Relaxed structures from a DFT study of a vacancy of S beside a vacancy of S in the same plane in free-standing monolayer MoSSe (Janus 2H)

They can include metastable forms and reference structures, such as a clean host or a free molecule. Learned potentials proposed many of the starting structures, and made any amorphous part.

A slab (Mo36S34Se36, charge +2, net moment 2 μB), relaxed in r2SCAN+rVV10:
106
Lattice="19.4219 0 0 -9.7109 16.8198 0 0 0 19" pbc="T T F"
Se -0.009 1.845 7.822
Se 16.218 1.886 7.837
Se -1.642 4.674 7.829
Se 3.231 1.888 7.881
Se 6.473 1.88 7.937
Se 9.718 1.878 7.943
Se 12.967 1.882 7.93
Se 1.62 4.672 7.866
Se 11.325 4.678 7.943
Se 14.559 4.692 7.883
Se -3.262 7.475 7.873
Se 0.016 7.459 7.882
Se 12.936 7.476 7.938
Se -4.864 10.278 7.924
Se -1.615 10.278 7.912
Se 1.629 10.271 7.936
Se 11.32 10.272 7.944
Se -6.478 13.074 7.924
Se -3.234 13.083 7.919
Se 0.011 13.084 7.928
Se 3.249 13.082 7.942
Se 6.478 13.073 7.943
Se 9.707 13.069 7.937
Se -8.105 15.862 7.872
Se -4.854 15.887 7.912
Se -1.61 15.892 7.929
Se 1.635 15.894 7.935
Se 4.876 15.893 7.93
Se 8.107 15.867 7.883
Se 4.846 4.677 7.952
Se 8.086 4.678 7.958
Se 3.237 7.463 7.952
Se 6.468 7.471 7.965
Se 9.702 7.474 7.958
Se 4.858 10.268 7.957
Se 8.088 10.27 7.958
Mo 0.007 0.014 9.535
Mo -1.581 2.818 9.46
Mo 1.548 2.79 9.526
Mo -3.223 5.605 9.537
Mo -0.042 5.554 9.527
Mo 3.201 0.016 9.571
Mo 6.465 0.002 9.615
Mo 9.722 0.004 9.625
Mo 12.978 0.016 9.622
Mo 16.245 0.043 9.582
Mo 4.834 2.799 9.627
Mo 8.091 2.805 9.638
Mo 11.349 2.811 9.63
Mo 14.637 2.832 9.583
Mo 3.206 5.587 9.639
Mo 9.712 5.606 9.648
Mo 12.959 5.604 9.627
Mo -4.85 8.405 9.616
Mo -1.622 8.368 9.571
Mo 1.605 8.393 9.627
Mo 11.329 8.408 9.642
Mo -3.236 11.206 9.608
Mo -0.001 11.203 9.614
Mo 3.239 11.209 9.638
Mo 6.475 11.213 9.648
Mo 9.71 11.213 9.642
Mo 12.946 11.211 9.624
Mo -8.093 14.022 9.616
Mo -4.86 14.019 9.609
Mo -1.616 14.017 9.613
Mo 1.629 14.021 9.625
Mo 4.873 14.028 9.63
Mo 8.097 14.025 9.627
Mo 6.46 5.601 9.656
Mo 4.845 8.399 9.655
Mo 8.088 8.406 9.656
S 3.123 1.875 11.081
S 6.456 1.86 11.143
S 13.014 1.895 11.127
S 16.356 1.964 11.063
S 1.475 4.588 11.071
S 14.65 4.684 11.096
S -3.204 7.416 11.089
S -0.049 7.374 11.082
S 12.962 7.472 11.146
S -1.621 10.241 11.117
S -4.845 10.275 11.136
S 1.603 10.266 11.143
S -6.472 13.092 11.135
S -3.237 13.08 11.13
S 0 13.078 11.137
S 9.716 13.095 11.146
S -8.127 15.944 11.088
S -4.888 15.9 11.117
S -1.621 15.885 11.137
S 1.641 15.897 11.143
S 4.911 15.926 11.127
S 8.146 15.952 11.095
S 9.726 1.868 11.152
S 4.824 4.656 11.158
S 8.091 4.665 11.169
S 11.348 4.669 11.157
S 3.208 7.455 11.158
S 6.466 7.47 11.178
S 9.715 7.473 11.172
S 4.849 10.279 11.169
S 8.093 10.282 11.171
S 11.336 10.282 11.16
S 3.245 13.093 11.151
S 6.482 13.098 11.157

A slab (Mo36S34Se36, charge +2), relaxed in r2SCAN+rVV10:
106
Lattice="19.4219 0 0 -9.7109 16.8198 0 0 0 19" pbc="T T F"
Se -0.016 1.839 7.793
Se -1.651 4.67 7.796
Se 1.624 4.674 7.842
Se 3.243 1.882 7.858
Se 6.478 1.882 7.946
Se 16.224 1.89 7.854
Se 14.561 4.692 7.9
Se -3.266 7.472 7.874
Se 0.016 7.472 7.858
Se -4.867 10.277 7.934
Se -1.615 10.285 7.91
Se 1.634 10.273 7.946
Se -6.48 13.071 7.934
Se -3.232 13.083 7.923
Se 0.016 13.087 7.935
Se -8.108 15.86 7.874
Se -4.847 15.883 7.91
Se -1.604 15.894 7.935
Se 8.108 15.869 7.9
Se 9.721 1.881 7.963
Se 12.969 1.883 7.95
Se 4.842 4.684 7.975
Se 8.084 4.681 7.988
Se 11.325 4.68 7.975
Se 3.242 7.455 7.975
Se 6.466 7.47 8.001
Se 9.698 7.473 7.993
Se 12.931 7.473 7.958
Se 4.86 10.265 7.988
Se 8.085 10.266 7.994
Se 11.315 10.269 7.97
Se 3.255 13.082 7.963
Se 6.481 13.072 7.975
Se 9.702 13.065 7.958
Se 1.639 15.896 7.951
Se 4.88 15.893 7.95
Mo 0.014 0.036 9.537
Mo -1.549 2.84 9.455
Mo 1.54 2.774 9.481
Mo -3.199 5.599 9.537
Mo -0.062 5.551 9.482
Mo 3.205 0.015 9.562
Mo 6.468 0 9.617
Mo 9.722 0.003 9.639
Mo 12.98 0.017 9.64
Mo 16.247 0.045 9.601
Mo 4.823 2.792 9.627
Mo 14.638 2.832 9.601
Mo -4.848 8.404 9.624
Mo -1.62 8.372 9.562
Mo 1.593 8.385 9.628
Mo -6.473 11.212 9.639
Mo -3.234 11.207 9.611
Mo -0.001 11.206 9.618
Mo -8.093 14.023 9.624
Mo -4.858 14.02 9.611
Mo -1.615 14.017 9.618
Mo 1.628 14.022 9.639
Mo 8.091 2.8 9.659
Mo 11.353 2.808 9.654
Mo 3.177 5.57 9.656
Mo 6.454 5.596 9.687
Mo 9.711 5.603 9.681
Mo 12.971 5.605 9.651
Mo 4.838 8.395 9.687
Mo 8.085 8.404 9.694
Mo 11.333 8.406 9.671
Mo 3.234 11.211 9.659
Mo 6.472 11.213 9.681
Mo 9.711 11.216 9.671
Mo 4.872 14.032 9.655
Mo 8.104 14.035 9.651
S 1.371 4.527 11.048
S 3.108 1.871 11.063
S 6.445 1.853 11.149
S 13.018 1.892 11.144
S 16.383 1.981 11.052
S 14.678 4.678 11.104
S -3.19 7.412 11.082
S -0.061 7.361 11.064
S -1.619 10.239 11.115
S -4.836 10.274 11.142
S 1.592 10.26 11.149
S -6.467 13.098 11.142
S -3.237 13.081 11.132
S -0.004 13.077 11.144
S -4.889 15.902 11.114
S -1.624 15.882 11.143
S 4.911 15.932 11.145
S -8.122 15.956 11.082
S 8.155 15.977 11.103
S 9.724 1.862 11.168
S 4.798 4.637 11.159
S 8.086 4.654 11.192
S 11.358 4.667 11.176
S 3.179 7.441 11.159
S 6.456 7.464 11.207
S 9.719 7.471 11.199
S 12.975 7.475 11.164
S 4.838 10.279 11.192
S 8.094 10.285 11.199
S 11.345 10.286 11.179
S 3.239 13.095 11.169
S 6.485 13.107 11.177
S 9.726 13.104 11.164
S 1.638 15.895 11.157

A slab (Mo36S34Se36), relaxed in r2SCAN+rVV10:
106
Lattice="19.4219 0 0 -9.7109 16.8198 0 0 0 19" pbc="T T F"
Se -0.02 1.847 7.784
Se -1.646 4.663 7.785
Se 3.237 1.881 7.878
Se 16.223 1.889 7.865
Se 1.615 4.668 7.853
Se 14.565 4.69 7.908
Se -3.259 7.471 7.887
Se 0.012 7.467 7.878
Se -1.613 10.288 7.935
Se -8.107 15.867 7.887
Se -4.844 15.883 7.934
Se 8.108 15.873 7.908
Se 6.477 1.88 7.966
Se 9.719 1.879 7.987
Se 12.965 1.88 7.965
Se 4.844 4.68 7.974
Se 8.085 4.677 8.001
Se 11.326 4.677 7.985
Se 3.239 7.459 7.974
Se 6.466 7.47 8.007
Se 9.699 7.472 8.003
Se 12.933 7.475 7.969
Se -4.863 10.278 7.954
Se 1.631 10.274 7.966
Se 4.857 10.268 8.001
Se 8.085 10.269 8.003
Se 11.319 10.272 7.985
Se -6.478 13.074 7.954
Se -3.231 13.084 7.953
Se 0.015 13.088 7.967
Se 3.251 13.082 7.987
Se 6.477 13.074 7.986
Se 9.704 13.067 7.969
Se -1.604 15.894 7.967
Se 1.636 15.894 7.98
Se 4.875 15.892 7.965
Mo 0.012 0.056 9.532
Mo -1.542 2.846 9.454
Mo 1.523 2.773 9.489
Mo -0.073 5.537 9.489
Mo -3.181 5.587 9.532
Mo 3.203 0.017 9.579
Mo 6.466 0.004 9.643
Mo 16.25 0.044 9.604
Mo 4.82 2.801 9.633
Mo 14.639 2.836 9.604
Mo 3.18 5.572 9.639
Mo -4.846 8.396 9.633
Mo -1.62 8.37 9.579
Mo 1.6 8.378 9.633
Mo -3.235 11.205 9.636
Mo 0.001 11.202 9.643
Mo -8.099 14.03 9.633
Mo -4.86 14.021 9.636
Mo -1.615 14.017 9.65
Mo 9.722 0.005 9.667
Mo 12.982 0.018 9.66
Mo 8.087 2.802 9.676
Mo 11.354 2.81 9.67
Mo 6.451 5.597 9.688
Mo 9.713 5.603 9.69
Mo 12.972 5.608 9.652
Mo 4.837 8.393 9.688
Mo 8.085 8.404 9.698
Mo 11.332 8.407 9.679
Mo -6.472 11.213 9.656
Mo 3.234 11.207 9.676
Mo 6.473 11.215 9.69
Mo 9.711 11.215 9.679
Mo 1.63 14.021 9.667
Mo 4.875 14.032 9.67
Mo 8.107 14.035 9.652
S 3.099 1.877 11.08
S 16.387 1.984 11.067
S 1.393 4.54 11.071
S 14.685 4.68 11.118
S -0.061 7.349 11.081
S -3.183 7.399 11.103
S -1.619 10.23 11.136
S -4.897 15.907 11.136
S -8.131 15.968 11.103
S 8.16 15.983 11.118
S 6.434 1.865 11.172
S 9.724 1.871 11.191
S 13.026 1.899 11.161
S 4.792 4.647 11.179
S 8.081 4.662 11.207
S 11.363 4.673 11.194
S 3.184 7.431 11.179
S 6.454 7.462 11.216
S 9.717 7.472 11.213
S 12.976 7.469 11.18
S 1.597 10.244 11.172
S -4.84 10.263 11.165
S 4.843 10.272 11.207
S 8.094 10.284 11.213
S 11.341 10.284 11.195
S -6.478 13.101 11.165
S -3.242 13.078 11.159
S -0.001 13.072 11.172
S 3.247 13.09 11.191
S 6.492 13.109 11.195
S 9.721 13.107 11.18
S -1.626 15.887 11.172
S 1.644 15.899 11.183
S 4.922 15.935 11.162

A slab (Mo36S34Se36, charge +1, net moment 1 μB), relaxed in r2SCAN+rVV10:
106
Lattice="19.4219 0 0 -9.7109 16.8198 0 0 0 19" pbc="T T F"
Se -0.016 1.842 7.795
Se -1.649 4.669 7.8
Se 1.621 4.672 7.847
Se 3.24 1.882 7.865
Se 6.478 1.881 7.949
Se 16.224 1.89 7.859
Se 14.562 4.691 7.901
Se -3.263 7.473 7.878
Se 0.014 7.47 7.865
Se -4.865 10.278 7.938
Se -1.614 10.286 7.918
Se 1.632 10.274 7.95
Se -6.478 13.073 7.937
Se -3.231 13.084 7.932
Se 0.015 13.088 7.945
Se -8.107 15.863 7.877
Se -4.846 15.884 7.917
Se -1.605 15.894 7.944
Se 8.108 15.871 7.901
Se 9.721 1.88 7.967
Se 12.968 1.883 7.953
Se 4.843 4.683 7.97
Se 8.085 4.679 7.985
Se 11.326 4.679 7.972
Se 3.24 7.457 7.97
Se 6.466 7.47 7.995
Se 9.699 7.473 7.988
Se 12.932 7.474 7.957
Se 4.859 10.266 7.985
Se 8.085 10.268 7.989
Se 11.318 10.271 7.969
Se 3.253 13.083 7.967
Se 6.479 13.073 7.972
Se 9.703 13.067 7.956
Se 1.638 15.896 7.959
Se 4.877 15.893 7.952
Mo 0.014 0.039 9.535
Mo -1.548 2.839 9.459
Mo 1.537 2.775 9.486
Mo -3.197 5.599 9.537
Mo -0.061 5.55 9.487
Mo 3.204 0.016 9.567
Mo 6.467 0.003 9.624
Mo 9.722 0.005 9.646
Mo 12.981 0.018 9.644
Mo 16.247 0.043 9.6
Mo 4.823 2.796 9.625
Mo 14.637 2.835 9.6
Mo 3.181 5.572 9.645
Mo 12.97 5.607 9.646
Mo -4.848 8.402 9.624
Mo -1.62 8.371 9.568
Mo 1.597 8.384 9.626
Mo -6.473 11.213 9.641
Mo -3.235 11.206 9.618
Mo 0 11.205 9.625
Mo -8.095 14.025 9.623
Mo -4.86 14.02 9.618
Mo -1.615 14.017 9.628
Mo 1.629 14.022 9.646
Mo 8.105 14.033 9.646
Mo 8.089 2.802 9.659
Mo 11.352 2.81 9.655
Mo 6.454 5.598 9.679
Mo 9.712 5.604 9.676
Mo 4.839 8.395 9.679
Mo 8.085 8.404 9.686
Mo 11.332 8.407 9.666
Mo 3.235 11.209 9.66
Mo 6.473 11.213 9.676
Mo 9.711 11.215 9.666
Mo 4.874 14.031 9.655
S 3.11 1.875 11.071
S 13.018 1.895 11.149
S 16.379 1.978 11.058
S 1.386 4.536 11.059
S 14.674 4.68 11.11
S -3.191 7.412 11.091
S -0.057 7.362 11.072
S -1.619 10.236 11.121
S -4.84 10.271 11.149
S -6.472 13.098 11.148
S -3.239 13.08 11.141
S -4.892 15.904 11.121
S 4.914 15.931 11.149
S -8.124 15.956 11.09
S 8.155 15.974 11.108
S 6.443 1.86 11.155
S 9.724 1.868 11.174
S 4.8 4.643 11.165
S 8.085 4.66 11.193
S 11.357 4.671 11.179
S 3.185 7.44 11.165
S 6.457 7.464 11.205
S 9.717 7.472 11.199
S 12.973 7.474 11.167
S 1.596 10.256 11.156
S 4.842 10.276 11.193
S 8.094 10.284 11.198
S 11.342 10.285 11.18
S -0.002 13.075 11.152
S 3.244 13.092 11.174
S 6.488 13.105 11.179
S 9.723 13.102 11.167
S -1.625 15.885 11.152
S 1.641 15.897 11.164

A slab (Mo36S34Se36, charge +1, net moment 1 μB), relaxed in HSE06:
106
Lattice="19.289 0 0 -9.6445 16.7047 0 0 0 19" pbc="T T F"
Se -0.018 1.828 7.821
Se -1.641 4.639 7.824
Se 3.217 1.872 7.866
Se 6.433 1.869 7.942
Se 12.879 1.871 7.948
Se 16.114 1.879 7.867
Se 1.612 4.643 7.851
Se 14.462 4.661 7.904
Se -3.244 7.421 7.88
Se 0.015 7.419 7.866
Se -4.832 10.208 7.932
Se -1.604 10.214 7.915
Se 1.62 10.205 7.942
Se -6.435 12.983 7.932
Se -3.21 12.995 7.927
Se 0.014 12.999 7.938
Se -8.055 15.753 7.879
Se -4.816 15.776 7.915
Se -1.595 15.786 7.938
Se 4.845 15.785 7.948
Se 8.053 15.761 7.903
Se 9.654 1.868 7.958
Se 8.029 4.648 7.974
Se 11.248 4.648 7.964
Se 4.809 4.652 7.962
Se 3.218 7.407 7.962
Se 6.422 7.42 7.982
Se 9.632 7.423 7.976
Se 12.844 7.424 7.951
Se 4.825 10.197 7.974
Se 8.03 10.198 7.976
Se 11.24 10.201 7.96
Se 3.23 12.994 7.958
Se 6.435 12.984 7.964
Se 9.637 12.979 7.95
Se 1.626 15.787 7.952
Mo 0.013 0.024 9.537
Mo -1.546 2.818 9.47
Mo 1.539 2.762 9.487
Mo -0.052 5.521 9.488
Mo -3.188 5.569 9.539
Mo 3.181 0.017 9.56
Mo 6.423 0.004 9.611
Mo 9.655 0.006 9.631
Mo 12.89 0.017 9.63
Mo 16.134 0.038 9.594
Mo 4.794 2.78 9.612
Mo 8.034 2.784 9.642
Mo 11.272 2.792 9.64
Mo 14.531 2.817 9.595
Mo 3.163 5.538 9.633
Mo 12.876 5.571 9.634
Mo -4.819 8.347 9.613
Mo -1.61 8.314 9.561
Mo 1.59 8.33 9.613
Mo 11.251 8.35 9.648
Mo -6.43 11.136 9.626
Mo -3.215 11.13 9.605
Mo 0.001 11.129 9.611
Mo 3.214 11.133 9.642
Mo 9.643 11.137 9.648
Mo -8.04 13.926 9.612
Mo -4.827 13.924 9.605
Mo -1.605 13.922 9.614
Mo 1.618 13.926 9.631
Mo 4.84 13.933 9.64
Mo 8.048 13.933 9.633
Mo 6.411 5.562 9.659
Mo 9.644 5.568 9.657
Mo 4.808 8.339 9.66
Mo 8.03 8.348 9.665
Mo 6.429 11.136 9.657
S 1.397 4.518 11.049
S 6.403 1.849 11.135
S 3.103 1.863 11.058
S 12.921 1.882 11.131
S 16.249 1.956 11.05
S 4.775 4.615 11.146
S 14.558 4.651 11.099
S -0.049 7.325 11.06
S -3.176 7.374 11.081
S 3.169 7.395 11.147
S 12.878 7.426 11.148
S -4.811 10.204 11.13
S -1.608 10.17 11.102
S 1.589 10.189 11.136
S -6.428 13.005 11.13
S -3.218 12.991 11.121
S -0.002 12.987 11.131
S 9.656 13.007 11.148
S -8.062 15.837 11.08
S -4.857 15.795 11.102
S -1.613 15.778 11.131
S 1.628 15.788 11.142
S 4.875 15.816 11.13
S 8.093 15.851 11.098
S 9.655 1.857 11.151
S 8.029 4.631 11.168
S 11.273 4.641 11.159
S 6.414 7.415 11.179
S 9.648 7.422 11.174
S 4.81 10.206 11.169
S 8.037 10.212 11.174
S 11.261 10.214 11.157
S 3.221 13.001 11.151
S 6.441 13.01 11.158

A slab (Mo36S34Se36), relaxed in HSE06:
106
Lattice="19.289 0 0 -9.6445 16.7047 0 0 0 19" pbc="T T F"
Se -0.023 1.836 7.793
Se -1.637 4.632 7.795
Se 3.213 1.872 7.883
Se 16.113 1.878 7.872
Se 1.603 4.638 7.858
Se 14.466 4.66 7.917
Se -3.238 7.418 7.895
Se 0.013 7.416 7.884
Se -1.603 10.218 7.941
Se -8.055 15.759 7.895
Se -4.811 15.775 7.94
Se 8.054 15.765 7.916
Se 6.433 1.868 7.971
Se 9.652 1.867 7.993
Se 12.875 1.868 7.971
Se 8.03 4.646 8.006
Se 11.248 4.646 7.992
Se 4.812 4.65 7.979
Se 3.218 7.41 7.98
Se 6.423 7.42 8.012
Se 9.633 7.422 8.01
Se 12.844 7.425 7.976
Se -4.831 10.208 7.962
Se 1.62 10.205 7.971
Se 4.825 10.199 8.006
Se 8.03 10.2 8.01
Se 11.242 10.202 7.992
Se -6.434 12.985 7.961
Se -3.209 12.996 7.96
Se 0.015 13 7.973
Se 3.229 12.993 7.993
Se 6.433 12.985 7.992
Se 9.637 12.979 7.976
Se -1.594 15.786 7.973
Se 1.625 15.786 7.986
Se 4.841 15.784 7.971
Mo 0.011 0.057 9.531
Mo -1.533 2.828 9.455
Mo 1.513 2.756 9.485
Mo -0.071 5.502 9.487
Mo -3.161 5.55 9.532
Mo 3.18 0.018 9.577
Mo 6.421 0.006 9.641
Mo 16.139 0.044 9.602
Mo 4.787 2.784 9.63
Mo 14.537 2.818 9.602
Mo 3.159 5.536 9.635
Mo -4.813 8.339 9.632
Mo -1.609 8.313 9.577
Mo 1.59 8.322 9.63
Mo -3.213 11.129 9.634
Mo 0.001 11.126 9.641
Mo -8.045 13.935 9.632
Mo -4.828 13.926 9.634
Mo -1.605 13.922 9.648
Mo 9.655 0.006 9.665
Mo 12.893 0.019 9.657
Mo 8.031 2.784 9.673
Mo 11.275 2.792 9.668
Mo 6.407 5.56 9.685
Mo 9.647 5.566 9.688
Mo 12.883 5.57 9.651
Mo 4.805 8.337 9.685
Mo 8.03 8.348 9.696
Mo 11.254 8.35 9.677
Mo -6.428 11.137 9.655
Mo 3.212 11.131 9.674
Mo 6.429 11.139 9.688
Mo 9.644 11.139 9.678
Mo 1.618 13.926 9.665
Mo 4.841 13.937 9.668
Mo 8.051 13.939 9.65
S 3.077 1.866 11.071
S 16.27 1.969 11.06
S 1.389 4.513 11.062
S 14.583 4.649 11.112
S -0.06 7.301 11.072
S -3.161 7.351 11.096
S -1.608 10.16 11.126
S -4.864 15.8 11.126
S -8.075 15.86 11.095
S 8.103 15.873 11.111
S 6.39 1.854 11.163
S 9.657 1.86 11.182
S 12.935 1.887 11.152
S 4.759 4.616 11.169
S 8.026 4.632 11.198
S 11.285 4.642 11.186
S 3.163 7.382 11.169
S 6.41 7.412 11.207
S 9.651 7.422 11.204
S 12.887 7.419 11.172
S -4.807 10.194 11.156
S 1.586 10.175 11.163
S 4.81 10.203 11.198
S 8.038 10.215 11.204
S 11.263 10.215 11.187
S -6.434 13.013 11.156
S -3.22 12.989 11.15
S -0.001 12.984 11.163
S 3.225 13.001 11.182
S 6.448 13.02 11.186
S 9.654 13.019 11.172
S -1.616 15.78 11.163
S 1.633 15.791 11.173
S 4.888 15.826 11.152

A slab (Mo36S34Se36, charge -1, net moment 1 μB), relaxed in r2SCAN+rVV10:
106
Lattice="19.4219 0 0 -9.7109 16.8198 0 0 0 19" pbc="T T F"
Se -0.016 1.826 7.772
Se -1.664 4.679 7.772
Se 3.245 1.871 7.873
Se 16.244 1.902 7.9
Se 1.607 4.663 7.851
Se 14.541 4.68 7.899
Se -3.264 7.507 7.86
Se 0.007 7.478 7.874
Se -4.863 10.289 7.948
Se -1.608 10.3 7.932
Se -6.469 13.069 7.948
Se -8.081 15.845 7.862
Se -4.83 15.88 7.931
Se 8.09 15.859 7.902
Se 6.48 1.879 7.973
Se 9.722 1.879 8
Se 12.973 1.881 7.979
Se 4.833 4.676 7.987
Se 8.077 4.674 8.014
Se 11.316 4.674 7.993
Se 3.23 7.452 7.987
Se 6.456 7.464 8.021
Se 9.69 7.468 8.011
Se 12.926 7.477 7.964
Se 1.631 10.277 7.974
Se 4.851 10.262 8.015
Se 8.077 10.264 8.012
Se 11.316 10.27 7.984
Se -3.221 13.089 7.952
Se 0.023 13.094 7.976
Se 3.253 13.084 8.001
Se 6.47 13.068 7.994
Se 9.701 13.061 7.965
Se -1.595 15.896 7.975
Se 1.644 15.898 7.995
Se 4.881 15.899 7.979
Mo 0.043 0.017 9.499
Mo 1.519 2.751 9.48
Mo -1.476 2.885 9.457
Mo -0.09 5.537 9.479
Mo -3.206 5.635 9.496
Mo 3.214 0.002 9.572
Mo 6.472 0.001 9.648
Mo 16.257 0.041 9.617
Mo 4.817 2.793 9.637
Mo 14.638 2.843 9.616
Mo 3.163 5.562 9.645
Mo 12.965 5.611 9.647
Mo -4.847 8.408 9.62
Mo -1.628 8.385 9.573
Mo 1.592 8.38 9.638
Mo -3.234 11.212 9.632
Mo 0.001 11.209 9.649
Mo -8.089 14.024 9.621
Mo -4.853 14.018 9.632
Mo 8.107 14.028 9.648
Mo 9.726 0.006 9.68
Mo 12.986 0.021 9.676
Mo 8.086 2.799 9.688
Mo 11.356 2.81 9.68
Mo 6.441 5.591 9.701
Mo 9.707 5.601 9.699
Mo 4.827 8.387 9.701
Mo 8.079 8.401 9.708
Mo 11.329 8.408 9.678
Mo -6.471 11.214 9.652
Mo 3.231 11.207 9.689
Mo 6.468 11.211 9.7
Mo 9.71 11.212 9.679
Mo -1.611 14.019 9.656
Mo 1.632 14.024 9.68
Mo 4.876 14.034 9.682
S 3.093 1.861 11.077
S 16.422 2.005 11.058
S 1.35 4.512 11.075
S 14.69 4.702 11.11
S -0.077 7.348 11.075
S -3.19 7.417 11.099
S -1.622 10.237 11.135
S -4.892 15.901 11.134
S -8.117 15.955 11.1
S 8.182 15.977 11.11
S 6.431 1.859 11.18
S 9.726 1.872 11.203
S 13.031 1.903 11.174
S 4.776 4.636 11.186
S 8.076 4.659 11.218
S 11.364 4.676 11.2
S 3.167 7.421 11.187
S 6.446 7.458 11.228
S 9.717 7.472 11.218
S 12.979 7.474 11.171
S 1.59 10.244 11.181
S -4.839 10.267 11.159
S 4.837 10.268 11.219
S 8.094 10.283 11.219
S 11.343 10.285 11.193
S -6.474 13.101 11.159
S -3.24 13.079 11.161
S -0.001 13.074 11.182
S 3.249 13.091 11.204
S 6.496 13.109 11.202
S 9.727 13.108 11.173
S -1.625 15.886 11.181
S 1.648 15.901 11.198
S 4.928 15.939 11.175

A slab (Mo36S34Se36, charge -1, net moment 1 μB), relaxed in HSE06:
106
Lattice="19.289 0 0 -9.6445 16.7047 0 0 0 19" pbc="T T F"
Se -0.018 1.815 7.788
Se -1.653 4.646 7.79
Se 3.225 1.86 7.876
Se 16.132 1.89 7.907
Se 1.6 4.634 7.851
Se 14.438 4.646 7.904
Se 0.008 7.43 7.878
Se -3.241 7.46 7.864
Se -1.597 10.231 7.937
Se -8.021 15.737 7.864
Se 8.03 15.75 7.904
Se -4.796 15.773 7.936
Se 6.437 1.867 7.975
Se 9.655 1.867 8.002
Se 12.883 1.869 7.983
Se 4.802 4.646 7.988
Se 8.023 4.644 8.014
Se 11.238 4.643 7.994
Se 3.21 7.404 7.988
Se 6.414 7.415 8.02
Se 9.626 7.419 8.011
Se 12.838 7.427 7.967
Se -4.829 10.221 7.95
Se 1.621 10.209 7.976
Se 4.818 10.194 8.014
Se 8.023 10.195 8.011
Se 11.24 10.202 7.984
Se -6.423 12.981 7.95
Se -3.198 13.002 7.955
Se 0.022 13.006 7.978
Se 3.229 12.996 8.002
Se 6.425 12.979 7.993
Se 9.636 12.973 7.966
Se -1.584 15.789 7.978
Se 1.632 15.79 7.998
Se 4.846 15.791 7.982
Mo 0.041 0.008 9.495
Mo 1.518 2.742 9.475
Mo -1.472 2.862 9.464
Mo -0.078 5.507 9.475
Mo -3.192 5.602 9.495
Mo 3.193 0.004 9.569
Mo 6.428 0.003 9.643
Mo 16.143 0.038 9.614
Mo 4.787 2.776 9.631
Mo 14.534 2.824 9.615
Mo 3.145 5.528 9.639
Mo 12.874 5.574 9.641
Mo -1.615 8.33 9.571
Mo 1.583 8.325 9.632
Mo -4.813 8.353 9.615
Mo -6.426 11.139 9.646
Mo -3.211 11.138 9.628
Mo 0.003 11.134 9.644
Mo -8.032 13.929 9.615
Mo -4.819 13.924 9.627
Mo 8.05 13.931 9.64
Mo 9.659 0.007 9.674
Mo 12.896 0.021 9.67
Mo 8.031 2.782 9.681
Mo 11.276 2.793 9.675
Mo 6.399 5.556 9.692
Mo 9.641 5.565 9.691
Mo 4.797 8.332 9.692
Mo 8.025 8.345 9.699
Mo 11.252 8.352 9.67
Mo 3.21 11.132 9.681
Mo 6.425 11.135 9.691
Mo 9.645 11.136 9.67
Mo -1.6 13.925 9.651
Mo 1.621 13.929 9.674
Mo 4.842 13.937 9.674
S 3.076 1.85 11.066
S 16.297 1.984 11.052
S 1.356 4.492 11.064
S 14.582 4.672 11.102
S -0.073 7.304 11.065
S -3.17 7.373 11.091
S -4.806 10.199 11.146
S -1.61 10.17 11.123
S -6.43 13.012 11.146
S -3.218 12.991 11.149
S -8.058 15.843 11.09
S -4.857 15.794 11.123
S 8.124 15.861 11.1
S 6.389 1.849 11.167
S 9.658 1.861 11.19
S 12.937 1.89 11.163
S 4.747 4.607 11.172
S 8.021 4.63 11.203
S 11.284 4.646 11.187
S 3.149 7.375 11.173
S 6.404 7.41 11.212
S 9.651 7.424 11.203
S 12.89 7.425 11.158
S 1.582 10.176 11.167
S 4.806 10.199 11.203
S 8.04 10.215 11.203
S 11.266 10.216 11.179
S -0.001 12.986 11.169
S 3.227 13.002 11.19
S 6.452 13.018 11.186
S 9.661 13.019 11.158
S -1.613 15.779 11.169
S 1.635 15.792 11.185
S 4.892 15.827 11.162
